Relaxed structures: HfFe6Sn6

Films of HfFe6Sn6 with (10-11) faces were cut to different thicknesses. Each has the bulk's composition, and bare surfaces. Indices refer to the conventional cell of the ordered crystal (P6/mmm). The in-plane lattice was held at the bulk's, and all atoms relaxed.

HfFe6Sn6 (P6/mmm), spin-polarized, not the ground state, relaxed in PBEsol:
{"group": "P6/mmm", "cell": {"a": 5.279, "c": 8.753}, "sites": [["Fe", "6i", 0, 0.5, 0.2466], ["Hf", "1a", 0, 0, 0], ["Sn", "2c", "1/3", "2/3", 0], ["Sn", "2d", "1/3", "2/3", 0.5], ["Sn", "2e", 0, 0, 0.3317]]}

HfFe6Sn6 (P6/mmm), spin-polarized, not the ground state, relaxed in r2SCAN:
{"group": "P6/mmm", "cell": {"a": 5.355, "c": 8.957}, "sites": [["Fe", "6i", 0, 0.5, 0.2467], ["Hf", "1a", 0, 0, 0], ["Sn", "2c", "1/3", "2/3", 0], ["Sn", "2d", "1/3", "2/3", 0.5], ["Sn", "2e", 0, 0, 0.3313]]}

The (10-11) surface of HfFe6Sn6 (P6/mmm), 4.1 Å film, spin-polarized, not the ground state, relaxed in PBEsol:
13
Lattice="5.2786 0 0 -2.6393 9.875 0 0 0 15.7014" pbc="T T F"
Sn 2.639 4.461 5.969
Sn 0 1.393 6.444
Fe 0 4.067 6.691
Sn 0 6.823 7.053
Fe -1.18 9.272 7.358
Fe 1.18 9.272 7.358
Hf 2.639 2.116 7.851
Fe 1.459 4.835 8.343
Fe 3.82 4.835 8.343
Sn 2.639 7.284 8.649
Fe 0 0.165 9.01
Sn 0 2.839 9.257
Sn 0 9.647 9.733

The (10-11) surface of HfFe6Sn6 (P6/mmm), 4.1 Å film, spin-polarized, not the ground state, relaxed in r2SCAN:
13
Lattice="5.3548 0 0 -2.6774 10.0864 0 0 0 15.7014" pbc="T T F"
Sn 2.677 4.56 5.965
Sn 0 1.481 6.457
Fe 0 4.2 6.625
Sn 0 6.97 7.07
Fe -1.222 9.479 7.316
Fe 1.222 9.479 7.316
Hf 2.677 2.162 7.851
Fe 1.455 4.931 8.386
Fe 3.899 4.931 8.386
Sn 2.677 7.439 8.631
Fe 0 0.123 9.076
Sn 0 2.842 9.244
Sn 0 9.849 9.736

The (10-11) surface of HfFe6Sn6 (P6/mmm), 8.1 Å film, spin-polarized, not the ground state, relaxed in PBEsol:
26
Lattice="5.2786 0 0 -2.6393 9.875 0 0 0 19.7534" pbc="T T F"
Sn 0 1.491 6.346
Sn 2.639 4.563 6.405
Sn 0 6.803 6.775
Fe 0 4.169 6.901
Fe -1.188 9.333 7.141
Fe 1.188 9.333 7.141
Hf 2.639 1.893 7.82
Sn 2.639 7.391 8.311
Fe -1.329 5.061 8.757
Fe 1.329 5.061 8.757
Fe 0 0.223 8.942
Sn 0 2.808 9.203
Sn 0 9.444 9.504
Sn 0 6.78 10.249
Sn 2.639 3.541 10.55
Fe 2.639 6.126 10.811
Fe 1.31 1.287 10.997
Fe 3.969 1.287 10.997
Sn 2.639 8.833 11.442
Hf 0 4.455 11.933
Fe -1.188 6.89 12.613
Fe 1.188 6.89 12.613
Fe 2.639 2.18 12.852
Sn 0 9.42 12.978
Sn 0 1.785 13.349
Sn 2.639 4.858 13.407

The (10-11) surface of HfFe6Sn6 (P6/mmm), 8.1 Å film, spin-polarized, not the ground state, relaxed in r2SCAN:
26
Lattice="5.3548 0 0 -2.6774 10.0864 0 0 0 19.7534" pbc="T T F"
Sn 0 1.551 6.337
Sn 2.677 4.641 6.308
Fe 0 4.252 6.836
Sn 0 6.894 6.753
Fe -1.217 9.527 7.045
Fe 1.217 9.527 7.045
Hf 2.677 1.988 7.821
Sn 2.677 7.545 8.293
Fe -1.34 5.185 8.743
Fe 1.34 5.185 8.743
Fe 0 0.219 8.932
Sn 0 2.859 9.177
Sn 0 9.636 9.446
Sn 0 6.935 10.307
Sn 2.677 3.625 10.577
Fe 2.677 6.265 10.822
Fe 1.338 1.299 11.01
Fe 4.017 1.299 11.01
Sn 2.677 9.026 11.461
Hf 0 4.497 11.933
Fe -1.217 7.044 12.708
Fe 1.217 7.044 12.708
Fe 2.677 2.232 12.918
Sn 0 9.677 13.001
Sn 0 1.843 13.445
Sn 2.677 4.933 13.417

The (10-11) surface of HfFe6Sn6 (P6/mmm), 12.2 Å film, spin-polarized, not the ground state, relaxed in PBEsol:
39
Lattice="5.2786 0 0 -2.6393 9.875 0 0 0 23.8055" pbc="T T F"
Sn 0 1.523 6.294
Sn 2.639 4.589 6.489
Sn 0 6.835 6.806
Fe 0 4.219 6.936
Fe -1.205 9.345 7.086
Fe 1.205 9.345 7.086
Hf 2.639 1.873 7.786
Sn 2.639 7.413 8.27
Fe -1.313 5.149 8.846
Fe 1.313 5.149 8.846
Fe 0 0.27 8.873
Sn 0 2.841 9.152
Sn 0 9.406 9.418
Sn 2.639 3.548 10.523
Sn 0 6.783 10.503
Fe 1.304 1.322 10.94
Fe 3.975 1.322 10.94
Fe 2.639 6.162 10.866
Sn 2.639 8.801 11.166
Hf 0 4.232 11.903
Sn 0 9.538 12.64
Fe 2.639 2.303 12.94
Fe -1.304 7.143 12.866
Fe 1.304 7.143 12.866
Sn 0 1.682 13.302
Sn 2.639 4.917 13.282
Sn 2.639 8.934 14.387
Sn 0 5.624 14.654
Fe 0 8.195 14.933
Fe 1.313 3.316 14.96
Fe 3.965 3.316 14.96
Sn 2.639 1.052 15.536
Hf 2.639 6.592 16.019
Fe -1.435 8.995 16.72
Fe 1.435 8.995 16.72
Fe 0 4.246 16.87
Sn 0 1.63 16.999
Sn 2.639 3.876 17.316
Sn 0 6.942 17.512

The (10-11) surface of HfFe6Sn6 (P6/mmm), 12.2 Å film, spin-polarized, not the ground state, relaxed in r2SCAN:
39
Lattice="5.3548 0 0 -2.6774 10.0864 0 0 0 23.8055" pbc="T T F"
Sn 0 1.605 6.271
Sn 2.677 4.698 6.357
Sn 0 6.934 6.711
Fe 0 4.31 6.858
Fe -1.222 9.555 6.955
Fe 1.222 9.555 6.955
Hf 2.677 1.986 7.739
Sn 2.677 7.559 8.21
Fe 0 0.268 8.836
Fe -1.331 5.257 8.793
Fe 1.331 5.257 8.793
Sn 0 2.898 9.125
Sn 0 9.624 9.334
Sn 2.677 3.629 10.515
Sn 0 6.943 10.471
Fe 2.677 6.287 10.846
Fe 1.33 1.335 10.926
Fe 4.025 1.335 10.926
Sn 2.677 8.979 11.152
Hf 0 4.323 11.903
Sn 0 9.753 12.654
Fe -1.33 7.311 12.88
Fe 1.33 7.311 12.88
Fe 2.677 2.36 12.959
Sn 0 1.703 13.335
Sn 2.677 5.017 13.29
Sn 2.677 9.108 14.472
Sn 0 5.748 14.68
Fe 1.331 3.389 15.012
Fe 4.024 3.389 15.012
Fe 0 8.378 14.969
Sn 2.677 1.087 15.595
Hf 2.677 6.66 16.066
Fe 0 4.336 16.947
Fe -1.456 9.177 16.851
Fe 1.456 9.177 16.851
Sn 0 1.712 17.094
Sn 2.677 3.948 17.448
Sn 0 7.042 17.534
